Relaxed point defects in MnAs2SiO6 (P-1)

Each is one defect in a periodic cell, named by the atoms that it adds and removes. Nearby atoms may have rearranged, and its site needn't be the most stable one. Unless it was free, the lattice is the bulk crystal's, which may come from another functional.

One O vacancy (As32Mn16O95Si16), relaxed in r2SCAN+U:
159
Lattice="0.005 10.5093 0.341 -9.1533 15.7594 0.427 -2.2593 0.8237 25.6892" pbc="T T T"
O -1.75 5.799 1.738
O -6.322 11.09 1.813
As -2.273 4.066 1.884
O -4.039 9.844 1.927
O -1.752 11.056 1.871
As -2.309 9.333 1.994
As -4.593 11.578 1.967
O -8.607 15.09 2.049
O -6.306 16.307 2.024
As -6.876 14.586 2.119
As -9.187 16.813 2.11
O -4.011 15.056 2.19
As -4.575 16.787 2.172
O -8.597 20.358 2.226
As -6.857 19.868 2.253
As -9.183 22.075 2.305
O -2.145 3.909 3.634
O -2.221 9.153 3.743
O -4.502 11.778 3.718
O -6.798 14.393 3.866
O -9.099 16.995 3.858
O -4.489 17.017 3.918
O -6.74 19.678 3.995
O -9.087 22.247 4.06
Mn -1.011 2.514 4.626
Mn -1.091 7.766 4.744
Mn -3.426 10.424 4.845
Mn -5.634 13.04 4.865
Mn -8.012 15.641 4.974
Mn -3.421 15.649 5.039
Mn -5.644 18.289 5.016
Mn -7.956 20.9 5.136
O -2.306 6.456 5.793
O -4.601 9.096 5.883
O -6.832 11.699 5.89
O -2.3 11.733 5.942
O -6.899 16.998 6.016
O -4.582 14.334 6.08
O -8.87 19.414 6.2
O -9.157 24.817 6.356
As -2.216 6.564 7.546
As -4.501 8.806 7.618
As -6.758 11.802 7.643
O -2.788 8.286 7.737
As -2.212 11.827 7.699
O -5.028 12.298 7.747
O -7.325 13.504 7.835
As -4.462 14.026 7.813
As -6.889 17.089 7.784
O -2.722 13.55 7.893
O -9.604 17.428 7.854
O -5.156 17.642 7.94
As -8.68 18.995 7.914
O -9.639 22.802 8.044
As -9.045 24.521 8.09
O -1.11 3.132 10.79
O -3.359 4.528 10.805
O -3.483 7.155 10.887
O -1.133 8.369 10.958
O -3.373 9.781 10.976
O -5.7 11.034 11.003
O -3.445 12.409 11.057
O -8.008 14.944 11.118
O -5.707 16.245 11.172
O -7.981 17.575 11.188
O -7.962 20.194 11.29
O -7.999 22.825 11.371
Si -2.663 8.419 11.467
Si -4.18 11.057 11.542
Si -2.636 13.681 11.637
Si -7.234 16.235 11.692
Si -4.188 16.297 11.711
Si -8.749 18.872 11.77
Si -7.221 21.503 11.869
Si -8.771 24.121 11.941
O -2.653 3.12 12.908
O -4.21 5.736 12.981
O -2.673 8.367 13.079
O -7.237 10.943 13.139
O -4.197 11.005 13.153
O -7.25 16.187 13.304
O -8.763 18.814 13.379
O -8.789 24.068 13.551
Si -2.673 3.068 14.518
Si -4.221 5.686 14.592
Si -2.693 8.316 14.689
Si -7.254 10.887 14.75
Si -4.209 10.954 14.765
Si -8.805 13.505 14.822
Si -7.263 16.13 14.916
Si -8.78 18.765 14.992
O -3.439 4.366 15.09
O -3.48 6.995 15.17
O -3.449 9.62 15.26
O -5.735 10.933 15.29
O -8.083 12.15 15.314
O -3.444 12.249 15.341
O -7.999 14.778 15.4
O -5.743 16.149 15.455
O -8.069 17.405 15.485
O -10.311 18.812 15.5
O -7.964 20.032 15.571
O -10.331 24.047 15.673
As -2.378 2.543 18.385
O -1.82 4.269 18.463
O -4.111 8.282 18.483
O -6.388 9.538 18.549
O -8.683 13.556 18.536
As -2.376 7.798 18.556
O -1.817 9.524 18.637
As -4.648 10.006 18.647
As -6.95 13.07 18.641
O -4.108 13.537 18.655
O -6.386 14.793 18.717
O -8.68 18.809 18.707
As -9.24 15.266 18.766
As -4.645 15.261 18.817
As -6.948 18.324 18.814
As -9.238 20.52 18.936
O -2.25 2.216 20.111
O -2.25 7.47 20.282
O -4.571 10.115 20.399
O -6.849 12.749 20.372
O -9.111 15.345 20.517
O -6.847 18.004 20.545
O -4.57 15.372 20.568
O -9.113 20.6 20.687
Mn -3.406 6.137 21.318
Mn -5.762 8.762 21.418
Mn -7.966 11.395 21.421
Mn -3.401 11.392 21.487
Mn -5.762 14.018 21.586
Mn -7.964 16.651 21.596
Mn -10.318 19.273 21.726
Mn -10.314 24.527 21.892
O -2.311 4.781 22.424
O -4.62 7.395 22.424
O -6.889 10.043 22.547
O -2.306 10.033 22.59
O -4.615 12.653 22.588
O -6.884 15.299 22.722
O -9.165 17.905 22.719
O -9.162 23.159 22.884
As -2.208 4.984 24.173
O -2.778 6.711 24.213
As -4.516 7.205 24.17
As -6.785 10.233 24.297
As -2.207 10.238 24.34
As -4.513 12.46 24.333
O -5.057 10.729 24.434
O -7.352 11.959 24.357
O -2.775 11.965 24.375
As -6.784 15.487 24.472
O -7.351 17.213 24.533
As -9.085 17.711 24.465
O -9.637 15.982 24.561
O -5.057 15.984 24.618
As -9.08 22.968 24.631
O -9.634 21.24 24.731
